Relaxed crystal structures

Cs2KAgO2 (Pnnm), relaxed in r2SCAN+rVV10:
{"group": "Pnnm", "cell": {"a": 6.339, "b": 11.373, "c": 4.189}, "sites": [["Cs", "4g", 0.3603, 0.2523, 0], ["K", "2a", 0, 0, 0], ["Ag", "2c", 0, 0.5, 0], ["O", "4g", 0.2639, 0.6008, 0]]}

KNa2BN2 (I4/mmm), relaxed in r2SCAN+rVV10:
{"group": "I4/mmm", "cell": {"a": 4.184, "c": 10.241}, "sites": [["B", "2a", 0, 0, 0], ["K", "2b", 0, 0, 0.5], ["Na", "4d", 0, 0.5, 0.25], ["N", "4e", 0, 0, 0.1312]]}

KMgN (P4/nmm), relaxed in r2SCAN+rVV10:
{"group": "P4/nmm", "origin": 2, "cell": {"a": 3.858, "c": 6.355}, "sites": [["Mg", "2a", 0.75, 0.25, 0], ["K", "2c", 0.25, 0.25, 0.6216], ["N", "2c", 0.25, 0.25, 0.1533]]}

KZnN (P4/nmm), relaxed in r2SCAN+rVV10:
{"group": "P4/nmm", "origin": 2, "cell": {"a": 3.659, "c": 6.797}, "sites": [["Zn", "2a", 0.75, 0.25, 0], ["K", "2c", 0.25, 0.25, 0.6457], ["N", "2c", 0.25, 0.25, 0.1651]]}

KBeAs (P4/nmm), relaxed in r2SCAN:
{"group": "P4/nmm", "origin": 2, "cell": {"a": 4.037, "c": 7.855}, "sites": [["Be", "2a", 0.75, 0.25, 0], ["K", "2c", 0.25, 0.25, 0.6599], ["As", "2c", 0.25, 0.25, 0.1618]]}

KLiMg2As2 (P4/nmm), relaxed in r2SCAN+rVV10:
{"group": "P4/nmm", "origin": 2, "cell": {"a": 4.447, "c": 13.954}, "sites": [["Li", "2a", 0.75, 0.25, 0], ["Mg", "4f", 0.75, 0.25, 0.2198], ["K", "2c", 0.25, 0.25, 0.4214], ["As", "2c", 0.25, 0.25, 0.1121], ["As", "2c", 0.25, 0.25, 0.6716]]}

KNaO (P63/mmc), relaxed in r2SCAN:
{"group": "P6_3/mmc", "cell": {"a": 3.932, "c": 7.514}, "sites": [["K", "2a", 0, 0, 0], ["Na", "2d", "1/3", "2/3", 0.75], ["O", "2c", "1/3", "2/3", 0.25]]}

K2Na4O3 (P-3m1), relaxed in r2SCAN+rVV10:
{"group": "P-3m1", "cell": {"a": 4.03, "c": 10.602}, "sites": [["K", "2d", "1/3", "2/3", 0.0976], ["Na", "2c", 0, 0, 0.2776], ["Na", "2d", "1/3", "2/3", 0.5736], ["O", "1a", 0, 0, 0], ["O", "2d", "1/3", "2/3", 0.3535]]}

KNa3O2 (R-3m), relaxed in r2SCAN+rVV10:
{"group": "R-3m", "cell": {"a": 3.968, "c": 41.891}, "sites": [["K", "6c", 0, 0, 0.0631], ["Na", "6c", 0, 0, 0.4434], ["Na", "6c", 0, 0, 0.1854], ["Na", "6c", 0, 0, 0.315], ["O", "6c", 0, 0, 0.3708], ["O", "6c", 0, 0, 0.1293]]}

KNa5O3 (P3m1), relaxed in r2SCAN+rVV10:
{"group": "P3m1", "cell": {"a": 3.904, "c": 10.422}, "sites": [["K", "1b", "1/3", "2/3", 0.106], ["Na", "1a", 0, 0, 0.3157], ["Na", "1c", "2/3", "1/3", 0.464], ["Na", "1b", "1/3", "2/3", 0.6167], ["Na", "1a", 0, 0, 0.7672], ["Na", "1c", "2/3", "1/3", 0.918], ["O", "1a", 0, 0, -0.0118], ["O", "1b", "1/3", "2/3", 0.3813], ["O", "1c", "2/3", "1/3", 0.685]]}

KNa5O3 (I-4m2), relaxed in r2SCAN:
{"group": "I-4m2", "cell": {"a": 4.007, "c": 17.02}, "sites": [["K", "2a", 0, 0, 0], ["Na", "2b", 0, 0, 0.5], ["Na", "4e", 0, 0, 0.1712], ["Na", "4e", 0, 0, 0.3306], ["O", "4f", 0, 0.5, 0.0922], ["O", "2d", 0, 0.5, 0.75]]}

KNa3O2 (R-3m), relaxed in r2SCAN+rVV10:
{"group": "R-3m", "cell": {"a": 3.969, "c": 41.86}, "sites": [["K", "6c", 0, 0, 0.0664], ["Na", "6c", 0, 0, 0.3137], ["Na", "6c", 0, 0, 0.4443], ["Na", "6c", 0, 0, 0.1852], ["O", "6c", 0, 0, 0.2413], ["O", "3a", 0, 0, 0], ["O", "3b", 0, 0, 0.5]]}

KLiBe2As2 (P4mm), relaxed in r2SCAN:
{"group": "P4mm", "cell": {"a": 3.83, "c": 7.897}, "sites": [["Be", "2c", 0.5, 0, 0], ["K", "1b", 0.5, 0.5, 0.3856], ["Li", "1a", 0, 0, 0.7771], ["As", "1a", 0, 0, 0.16], ["As", "1b", 0.5, 0.5, 0.8162]]}
